Relaxed surfaces of Cu2HgSiTeS3 (Cm)

Miller indices refer to the conventional cell with roughly a = 8.1 Å, b = 8.0 Å, c = 6.6 Å, beta = 125.8°. A slab's termination, or an adsorbate's site, needn't be the most stable one. Unless it was free, the lattice is the bulk crystal's, which may come from another functional.

A (010) slab (6 Cu, 3 Hg, 9 S, 3 Si and 3 Te atoms), relaxed in r2SCAN+rVV10:
24
Lattice="6.5313 0 0 -1.8448 6.4761 0 0 0 25.7324" pbc="T T F"
S 2.225 0.906 7.06
Cu 0.291 0.547 7.856
Te 1.661 4.176 8.539
Si 3.04 0.179 8.819
S 5.108 0.829 9.059
Hg -0.683 3.277 9.393
S 2.032 0.837 10.632
Cu 4.615 6.391 10.652
Cu 2.115 3.177 10.901
S 4.285 4.163 11.174
Te 5.626 0.967 12.866
Si 5.425 3.455 12.866
S 1.023 3.871 12.866
Hg 1.251 6.442 12.866
S 4.285 4.163 14.558
Cu 2.115 3.177 14.831
S 2.032 0.837 15.101
Cu 4.615 6.391 15.08
Hg -0.683 3.277 16.34
S 5.108 0.829 16.673
Si 3.04 0.179 16.913
Te 1.661 4.176 17.193
Cu 0.291 0.547 17.877
S 2.225 0.906 18.672

A (110) slab (12 Cu, 6 Hg, 18 S, 6 Si and 6 Te atoms), relaxed in r2SCAN+rVV10 with the first 22 atoms held:
48
Lattice="6.6134 0 0 1.6587 10.1095 0 0 0 29.3062" pbc="T T F"
S 1.877 1.165 11.47
S 6.013 6.219 11.47
Hg 4.365 0.505 12.145
Hg 1.887 5.56 12.145
Te 5.477 2.861 12.918
Te 2.999 7.916 12.918
Cu 1.217 2.03 13.508
Cu 5.353 7.084 13.508
S 2.087 4.021 14.306
S 6.223 9.076 14.306
Si 4.148 3.728 14.849
Si 1.671 8.783 14.849
S 1.125 0.487 15.2
S 5.261 5.541 15.2
Cu 3.341 0.291 15.751
Cu 7.477 5.346 15.751
S 4.151 2.331 16.486
S 1.674 7.386 16.486
Hg 6.639 1.672 17.161
Hg 4.162 6.727 17.161
Te 1.138 4.028 17.934
Te 5.274 9.083 17.934
Te 2.775 1.464 7.718
Te 7.47 7.134 7.679
Hg 2.465 9.533 7.739
Cu 4.992 1.109 8.986
Cu 2.656 6.115 9.094
S 6.306 2.943 9.17
S 4.062 7.868 9.324
Si 1.688 2.494 9.769
Si 6.11 7.619 9.822
S 2.926 4.241 10.18
S 7.173 9.444 10.285
Cu 5.189 4.172 10.726
Cu 2.817 9.226 10.725
Cu 3.453 3.089 18.609
Cu 7.618 8.154 18.582
S 0.147 0.099 19.31
S 4.372 5.15 19.295
Si 3.903 10.103 19.818
Si 6.404 4.658 19.934
Cu 5.503 1.676 20.326
S 7.662 6.52 20.272
S 3.265 1.72 20.418
Cu 3.299 6.747 20.417
Hg 5.924 7.818 21.177
S 6.423 3.377 21.504
S 3.76 8.689 21.515

A (110) slab (16 Cu, 8 Hg, 24 S, 8 Si and 8 Te atoms), relaxed in r2SCAN+rVV10 with the first 22 atoms held:
64
Lattice="6.6134 0 0 1.6587 10.1095 0 0 0 34.3216" pbc="T T F"
S 2.087 4.021 14.306
S 6.223 9.076 14.306
Si 4.148 3.728 14.849
Si 1.671 8.783 14.849
S 1.125 0.487 15.2
S 5.261 5.541 15.2
Cu 3.341 0.291 15.751
Cu 7.477 5.346 15.751
S 4.151 2.331 16.486
S 1.674 7.386 16.486
Hg 6.639 1.672 17.161
Hg 4.162 6.727 17.161
Te 1.138 4.028 17.934
Te 5.274 9.083 17.934
Cu 3.491 3.196 18.524
Cu 7.627 8.251 18.524
S 0.225 0.133 19.322
S 4.361 5.188 19.322
Si 6.422 4.895 19.864
Si 3.945 9.949 19.864
S 3.399 1.653 20.216
S 7.535 6.708 20.216
Te 2.79 1.452 7.716
Te 7.43 7.231 7.698
Hg 2.429 9.59 7.816
Cu 4.995 1.1 9.023
S 6.294 2.948 9.1
Cu 2.616 6.151 9.076
S 4.026 7.888 9.378
Si 1.672 2.518 9.721
Si 6.087 7.686 9.852
S 2.917 4.258 10.13
S 7.08 9.502 10.431
Cu 5.18 4.172 10.647
Cu 2.73 9.218 10.771
S 1.76 1.196 11.439
S 6.09 6.178 11.405
Hg 1.923 5.519 12.145
Hg 4.151 0.627 12.303
Te 5.456 2.921 12.892
Te 3.026 7.887 12.941
Cu 1.166 2.043 13.52
Cu 5.411 7.052 13.457
Cu 5.624 1.476 20.75
Cu 3.13 6.508 20.762
S 6.427 3.504 21.509
S 3.936 8.546 21.494
Hg 2.28 2.833 22.191
Hg 6.436 7.909 22.173
Te 3.478 5.163 22.895
Te 5.874 0.173 22.961
Cu 3.268 9.337 23.577
Cu 5.77 4.25 23.657
S 2.422 1.265 24.344
S 6.697 6.311 24.284
Si 4.52 1.168 24.858
Si 2.126 5.817 24.898
S 3.363 7.684 25.244
Cu 1.164 2.856 25.338
Cu 5.616 7.898 25.413
S 5.543 2.893 25.465
Hg 1.62 8.975 26.158
S 2.135 4.55 26.481
S 6.068 9.835 26.533

A (001) slab (6 Cu, 3 Hg, 9 S, 3 Si and 3 Te atoms), relaxed in r2SCAN+rVV10 with the first 10 atoms held:
24
Lattice="5.6292 0 0 -0.0467 5.629 0 0 0 30.1335" pbc="T T F"
Cu 1.416 1.682 12.421
Cu 3.912 4.199 12.421
S 2.892 0.289 13.535
S 5.318 2.735 13.535
Si 4.147 1.47 14.824
Hg 1.158 4.434 14.961
S 5.286 0.34 16.266
Te 2.784 2.821 16.424
Cu 1.002 1.503 17.712
Cu 4.088 4.615 17.712
Cu 1.549 1.337 8.162
S 0.195 2.998 8.211
S 2.711 5.215 8.181
Si 1.424 4.153 9.533
Hg 4.08 1.491 9.574
S 2.573 3.035 10.999
Te 0.05 5.533 11.124
S 2.388 0.054 18.83
S 5.566 3.214 18.825
Si 1.264 4.33 20.109
Hg 4.129 1.505 20.267
S 2.623 3.327 21.41
Cu 1.328 1.696 21.797
Te 5.46 5.421 21.932

A (11-1) slab (6 Cu, 3 Hg, 9 S, 3 Si and 3 Te atoms), relaxed in r2SCAN+rVV10 with the first 8 atoms held:
24
Lattice="5.6292 0 0 -2.672 6.0496 0 0 0 28.3198" pbc="T T F"
Hg 1.467 0.225 12.053
S 0.265 4.204 12.849
Cu 4.166 2.719 13.229
Te -0.159 0.723 14.173
Si 1.435 4.717 14.58
S 2.691 3.018 14.988
Cu 1.623 1.21 15.952
S 0.297 5.431 16.266
Hg 2.691 4.634 6.941
S 2.864 0.827 8.081
Te 0.048 3.183 8.886
Cu -1.211 5.401 8.912
Si 4.135 1.344 9.648
S 2.645 5.648 10.267
Cu 1.486 3.759 10.903
S 3.032 2.118 11.377
Hg -1.435 3.657 17.086
S 0.177 1.621 17.653
Cu 4.057 0.199 18.133
Te 2.619 4.227 19.238
Si 1.198 2.074 19.517
S 2.645 0.562 19.896
Cu -0.621 4.51 20.199
S -0.081 2.575 21.06

A (31-2) slab (10 Cu, 5 Hg, 15 S, 5 Si and 5 Te atoms), relaxed in r2SCAN+rVV10 with the first 15 atoms held:
40
Lattice="6.6134 0 0 0.4127 10.3934 0 0 0 26.7784" pbc="T T F"
Hg 2.661 8.092 11.549
Te 3.411 2.104 11.586
S 5.149 8.916 12.008
Cu 3.685 4.556 12.286
S 5.901 5.138 12.331
Si 4.74 0.468 12.928
S 0.188 1.068 13.068
Cu 5.809 7.175 13.377
Hg 0.387 3.557 13.988
Te 1.549 7.963 14.025
S 2.875 4.381 14.448
Cu 1.41 0.021 14.725
S 3.627 0.603 14.77
Si 2.878 6.326 15.367
S 4.94 6.926 15.508
S 2.538 7.708 7.174
S 4.851 10.172 8.134
Si 3.042 9.154 8.48
Te 5.906 6.53 8.755
Cu 3.401 6.745 9.031
Hg 5.032 1.843 9.435
S 0.546 3.088 9.512
Cu 5.952 8.886 9.767
S 1.551 9.781 9.865
Si 0.329 5.047 10.43
S 2.443 5.561 10.675
Cu 1.054 1.387 10.961
Cu 3.481 2.662 15.874
Te 5.887 3.35 16.526
Hg 4.881 9.404 16.621
S 0.848 10.17 16.742
Cu 6.442 5.789 16.769
S 1.909 6.418 17.268
Cu 2.14 8.63 17.716
Si 0.552 1.596 17.9
S 2.525 2.392 17.927
Cu 4.202 1.351 18.849
Hg 4.955 6.387 18.873
Te 3.986 9.23 19.22
S 6.195 1.525 19.728

A (13-1) slab (10 Cu, 5 Hg, 15 S, 5 Si and 5 Te atoms), relaxed in r2SCAN+rVV10 with the first 16 atoms held:
40
Lattice="6.7337 0 0 -0.6828 10.2219 0 0 0 26.8526" pbc="T T F"
Cu 6.04 9.539 11.17
Te 5.472 3.39 11.379
Si 1.183 2.912 11.581
Cu 1.778 6.482 12.002
S -0.315 7.454 12.101
S 1.041 0.929 12.415
Hg 3.415 0.093 12.766
S 2.157 4.358 12.841
Cu 4.251 3.749 13.606
Te 2.999 7.823 13.815
Si 5.444 7.344 14.016
Cu -0.011 0.692 14.437
S 4.63 1.664 14.537
S 5.303 5.361 14.851
Hg 0.943 4.526 15.202
S -0.315 8.79 15.277
S 3.945 8.696 7.329
Hg 5.569 2.476 7.793
S 0.084 5.841 7.894
Cu 5.791 7.695 7.892
Te 0.554 9.475 8.844
Cu 1.683 5.127 9.149
Si 2.927 8.602 9.139
S 2.05 2.941 9.641
Cu 4.021 1.925 9.9
Hg 5.478 5.792 10.052
S 2.998 6.654 10.102
S 3.905 10.059 10.457
Cu 1.841 8.361 16.061
Te 1.202 1.99 16.282
Si 3.704 1.618 16.477
Cu 4.231 5.269 16.962
S 2.069 6.224 16.978
Hg 4.912 8.588 17.3
S 2.83 9.918 17.425
S 4.464 3.111 17.768
Cu -0.088 3.197 18.156
Si 0.772 5.485 18.477
Te 5.374 6.596 19.053
S 1.294 3.987 19.72

A (111) slab (8 Cu, 4 Hg, 12 S, 4 Si and 4 Te atoms), relaxed in r2SCAN+rVV10 with the first 13 atoms held:
32
Lattice="5.6292 0 0 -2.7654 9.8644 0 0 0 25.843" pbc="T T F"
Si 4.154 2.526 10.761
S 2.984 0.767 11.169
Cu 1.623 8.799 11.324
Te -0.159 6.994 11.705
Hg 1.467 4.849 12.074
S -0.22 2.832 12.481
Cu 1.256 1.059 12.674
S 2.969 9.004 13.169
Si -1.522 7.277 13.78
S 2.937 5.518 14.188
Cu 4.342 3.685 14.344
Te 2.56 1.881 14.724
Hg 1.421 9.599 15.093
S 0.301 9.279 7.193
S 0.19 5.882 7.989
Si 1.058 7.733 8.266
Te -0.333 2.261 8.523
Hg 1.573 0.426 8.939
Cu 1.193 4.194 9.022
S 2.742 7.963 9.47
Cu -1.411 6.192 9.614
S 3.054 4.296 10.181
S -0.276 7.567 15.5
Cu 1.48 5.948 15.953
S 0.146 3.95 16.129
Si 1.225 2.189 16.835
Cu -1.977 8.129 16.846
S 0.077 0.394 17.228
Hg 3.955 4.756 17.606
Cu 3.946 1.336 17.983
Te 2.272 6.66 18.303
S 2.312 2.555 18.594

A (11-2) slab (8 Cu, 4 Hg, 12 S, 4 Si and 4 Te atoms), relaxed in r2SCAN+rVV10 with the first 12 atoms held:
32
Lattice="5.6292 0 0 -2.6253 10.0648 0 0 0 25.9433" pbc="T T F"
Hg 1.514 2.615 10.803
S 3.062 4.607 11.106
Cu 1.717 6.356 11.725
S 2.784 8.404 11.769
Si 4.154 0.021 12.244
Te -0.112 2.012 12.895
Cu 4.213 4.215 13.048
S 0.312 5.697 13.443
Hg -1.158 7.892 13.762
S 0.39 9.884 14.065
Cu 1.67 1.568 14.685
S 2.738 3.616 14.729
S 3.007 5.079 7.539
S -2.304 9.496 7.859
Cu 1.397 3.825 8.194
Hg 1.951 7.573 8.25
S -0.392 2.87 8.838
Cu 4.63 0.612 9.12
Si 4.191 4.723 9.247
Te -0.091 6.776 9.867
Cu -1.555 8.989 9.924
S 2.913 0.359 10.52
Si 1.466 5.276 15.187
Te 2.789 7.324 15.867
Cu 1.354 9.52 16.135
S 0.18 0.955 16.368
Hg 4.21 3.477 16.991
S 0.445 5.091 17.046
Cu -0.622 7.034 16.962
Si 1.951 0.635 17.407
S 0.135 8.858 17.932
Te 2.735 2.373 18.94

A (42-3) slab (14 Cu, 7 Hg, 21 S, 7 Si and 7 Te atoms), relaxed in r2SCAN+rVV10 with the first 24 atoms held:
56
Lattice="6.6134 0 0 2.687 15.1263 0 0 0 27.377" pbc="T T F"
Cu 1.058 1.213 11.552
Hg 4.936 12.669 11.571
Si 7.014 4.923 11.703
Cu 5.959 9.061 11.729
S 2.462 5.493 11.939
S 8.175 9.629 11.867
S 7.423 13.409 12.158
Te 3.411 1.886 12.318
Hg 2.661 7.801 13.247
Cu 8.084 11.471 13.228
Si 4.74 0.054 13.379
Cu 3.685 4.192 13.405
S 5.901 4.76 13.543
S 0.188 0.624 13.615
S 5.149 8.54 13.834
Te 3.824 12.143 13.994
Hg 7.001 2.932 14.923
Cu 5.809 6.602 14.904
Si 5.152 10.311 15.055
Cu 4.097 14.45 15.081
S 6.314 15.017 15.219
S 7.214 10.881 15.291
S 2.875 3.671 15.51
Te 1.549 7.274 15.67
S 4.822 12.959 7.194
S 4.428 0.149 8.526
Te 8.21 11.579 8.562
Si 5.32 14.194 8.707
S 2.602 8.026 8.901
Cu 5.705 11.724 8.857
Cu 8.192 13.725 9.932
Si 2.626 9.804 9.966
Hg 5.037 1.969 10.164
S 3.81 14.581 10.156
S 4.74 10.347 10.33
S 0.568 3.17 10.438
Cu 3.454 6.71 10.399
Te 5.956 6.769 10.356
Cu 2.11 9.608 16.399
Cu 3.481 1.753 16.617
Si 2.876 5.395 16.836
Hg 7.154 13.119 16.798
S 4.868 6.141 16.946
S 4.198 10.123 16.958
S 3.093 13.944 17.026
Te 5.859 2.429 17.377
Cu 4.379 12.246 17.712
Cu 6.409 4.892 17.98
Si 0.516 0.454 18.442
S 2.499 1.213 18.6
S 1.895 5.08 18.633
Hg 7.268 9.804 18.603
Cu 4.166 0.022 19.339
Te 6.2 12.638 19.325
S 6.159 0.081 20.232
Hg 5.083 4.653 20.345

A (31-2) slab (10 Cu, 5 Hg, 15 S, 5 Si and 5 Te atoms), relaxed in r2SCAN+rVV10 with the first 16 atoms held:
40
Lattice="6.6134 0 0 0.4127 10.3934 0 0 0 27.2382" pbc="T T F"
Cu 5.809 7.175 11.397
Hg 0.387 3.557 12.008
Te 1.549 7.963 12.046
S 2.875 4.381 12.468
Cu 1.41 0.021 12.746
S 3.627 0.603 12.791
Si 2.878 6.326 13.388
S 4.94 6.926 13.528
Cu 3.535 2.64 13.837
Hg 5.139 9.415 14.448
Te 5.888 3.428 14.485
S 1.013 10.239 14.907
Cu 6.162 5.88 15.185
S 1.765 6.462 15.23
Si 0.604 1.791 15.827
S 2.665 2.391 15.967
Hg 3.754 3.555 5.915
S 0.279 3.155 7.618
S 2.565 5.644 8.595
Si 0.769 4.601 8.933
Te 3.639 1.962 9.194
Cu 1.136 2.198 9.478
Hg 3.17 7.716 9.899
S 5.313 8.929 9.982
Cu 3.628 4.318 10.207
S 5.867 5.208 10.301
Si 4.675 0.497 10.895
S 0.174 1.026 11.133
Cu 1.594 8.511 16.334
Cu 4.264 1.283 17.036
Te 3.99 9.254 16.978
Hg 2.579 4.826 17.136
S 5.146 5.65 17.17
S 6.273 1.849 17.737
Cu 6.411 4.068 18.132
Si 5.252 7.47 18.32
S 0.599 8.296 18.367
Cu 2.253 7.179 19.276
Te 1.62 4.724 19.667
S 4.252 7.357 20.134

A (31-3) slab (12 Cu, 6 Hg, 18 S, 6 Si and 6 Te atoms), relaxed in r2SCAN+rVV10 with the first 21 atoms held:
48
Lattice="6.7337 0 0 -2.4722 12.2994 0 0 0 28.0712" pbc="T T F"
Cu 1.8 7.554 11.724
Te 0.579 5.299 11.769
S 3.893 3.551 11.895
S 0.748 1.347 12.327
Si 4.868 5.432 12.271
Cu 1.8 3.316 12.844
S 1.421 11.516 13.039
Hg 5.108 1.578 13.203
Cu -0.672 12.189 13.749
Te -1.893 9.934 13.794
S 1.421 8.185 13.919
Si 2.396 10.066 14.295
S 5.01 5.981 14.352
Cu -0.672 7.951 14.868
S 1.421 3.851 15.064
Hg 2.636 6.213 15.228
Te 4.841 2.269 15.818
Cu -0.672 4.524 15.773
S 1.421 0.52 15.943
Si 2.396 2.401 16.32
S 2.537 10.616 16.376
Hg 2.293 9.891 7.168
S 6.191 1.631 8.947
Te 2.912 0.213 9.413
Hg 0.247 3.691 9.756
S 0.853 8.768 10.115
S 3.819 10.895 10.154
Cu 4.371 2.065 10.301
Si 0.611 0.386 10.352
Cu 1.616 10.701 10.878
S 3.904 6.835 11.051
Hg -1.315 9.058 11.178
S -0.988 8.538 17.041
Cu 6.058 0.287 17.085
Hg 0.19 10.856 17.35
Te 2.412 6.896 17.886
Cu 3.683 9.177 17.874
S -0.838 5.126 17.979
Cu 3.742 4.705 18.133
S 2.307 3.025 18.343
Si -0.113 7.074 18.421
Cu 3.541 1.296 18.988
S 5.739 1.184 19.181
Si 4.064 11.577 19.362
Cu 1.014 9.462 19.958
S 3.207 9.822 20.03
Te -0.234 11.699 20.032
S -0.214 7.685 20.379

A (021) slab (16 Cu, 8 Hg, 24 S, 8 Si and 8 Te atoms), relaxed in r2SCAN+rVV10 with the first 22 atoms held:
64
Lattice="10.2447 0 0 1.9683 10.3175 0 0 0 27.0118" pbc="T T F"
Si 10.008 3.5 12.516
Cu 6.486 4.432 12.494
Si 5.87 8.659 12.516
Cu 2.348 9.591 12.494
Hg 6.863 0.699 12.598
Hg 2.725 5.858 12.598
Cu 3.271 2.045 12.829
Cu 9.377 7.204 12.829
S 8.63 5.037 13.122
S 4.492 10.196 13.122
S 1.733 3.653 13.38
S 7.84 8.812 13.38
Te 9.368 1.283 13.475
S 5.376 2.696 13.537
Te 5.23 6.441 13.475
S 11.483 7.854 13.537
Si 5.421 2.736 15.688
Cu 1.899 3.669 15.666
Si 11.528 7.895 15.688
Cu 8.006 8.827 15.666
Hg 8.382 5.094 15.77
Hg 4.244 10.253 15.77
Te 5.453 5.469 7.064
S 10.827 9.574 7.099
Hg 7.496 6.472 8.558
Si 10.566 9.453 9.046
Si 4.664 4.542 9.266
S 7.285 0.687 9.899
Hg 1.292 1.332 9.863
S 3.078 5.902 9.888
Cu 5.188 0.083 10.033
Te 3.817 2.22 10.045
Cu 7.906 2.793 10.032
Cu 11.195 5.375 10.042
Cu 3.817 7.981 10.003
Te 9.585 7.296 10.116
S 2.198 9.479 10.245
S 6.511 4.487 10.322
S 10.041 3.474 10.364
S 5.935 8.594 10.393
Cu 8.919 1.191 16.009
Cu 4.776 6.261 16.003
S 4.073 4.162 16.439
S 3.303 7.979 16.427
S 10.16 9.374 16.358
S 7.427 2.869 16.459
S 6.851 7.084 16.606
Te 4.797 0.475 16.66
S 0.751 1.861 16.663
Te 10.929 5.654 16.72
Cu 3.619 8.703 18.472
Cu 7.541 2.526 18.716
Si 6.898 7.254 18.746
Si 0.809 1.92 18.859
Cu 9.642 5.397 18.904
Cu 4.089 0.64 19.099
Hg 6.119 4.795 19.084
Hg 9.826 9.716 19.234
S 2.71 2.353 19.539
S 9.512 3.292 19.509
S 5.568 8.665 19.528
S 6.167 1.186 19.682
S 8.759 7.27 19.683
Te 2.159 10.034 20

A (021) slab (16 Cu, 8 Hg, 24 S, 8 Si and 8 Te atoms), relaxed in r2SCAN+rVV10 with the first 22 atoms held:
64
Lattice="10.2447 0 0 1.9683 10.3175 0 0 0 27.0118" pbc="T T F"
Si 10.008 3.5 12.516
Cu 6.486 4.432 12.494
Si 5.87 8.659 12.516
Cu 2.348 9.591 12.494
Hg 6.863 0.699 12.598
Hg 2.725 5.858 12.598
Cu 3.271 2.045 12.829
Cu 9.377 7.204 12.829
S 8.63 5.037 13.122
S 4.492 10.196 13.122
S 1.733 3.653 13.38
S 7.84 8.812 13.38
Te 9.368 1.283 13.475
S 5.376 2.696 13.537
Te 5.23 6.441 13.475
S 11.483 7.854 13.537
Si 5.421 2.736 15.688
Cu 1.899 3.669 15.666
Si 11.528 7.895 15.688
Cu 8.006 8.827 15.666
Hg 8.382 5.094 15.77
Hg 4.244 10.253 15.77
Te 5.456 5.465 7.063
S 10.829 9.585 7.098
Hg 7.496 6.475 8.556
Si 10.565 9.459 9.044
Si 4.662 4.545 9.265
S 7.282 0.691 9.898
Hg 1.293 1.331 9.86
S 3.076 5.904 9.886
Cu 5.185 0.082 10.034
Te 3.817 2.222 10.043
Cu 7.902 2.798 10.033
Cu 11.193 5.376 10.042
Cu 3.814 7.985 10.007
Te 9.585 7.3 10.114
S 2.196 9.482 10.246
S 6.509 4.493 10.324
S 10.04 3.475 10.364
S 5.936 8.59 10.393
Cu 8.921 1.193 16.014
Cu 4.781 6.27 16.002
S 4.075 4.17 16.434
S 3.303 7.98 16.428
S 10.161 9.372 16.361
S 7.424 2.868 16.47
S 6.858 7.084 16.607
Te 4.795 0.482 16.658
S 0.755 1.867 16.663
Te 10.929 5.651 16.719
Cu 3.65 8.707 18.469
Cu 7.545 2.528 18.732
Si 6.917 7.258 18.75
Si 0.832 1.929 18.859
Cu 9.654 5.405 18.914
Cu 4.111 0.663 19.114
Hg 6.148 4.8 19.105
Hg 9.826 9.785 19.266
S 2.726 2.376 19.542
S 9.527 3.298 19.502
S 5.593 8.676 19.53
S 8.786 7.293 19.67
S 6.172 1.226 19.764
Te 2.18 10.039 19.988
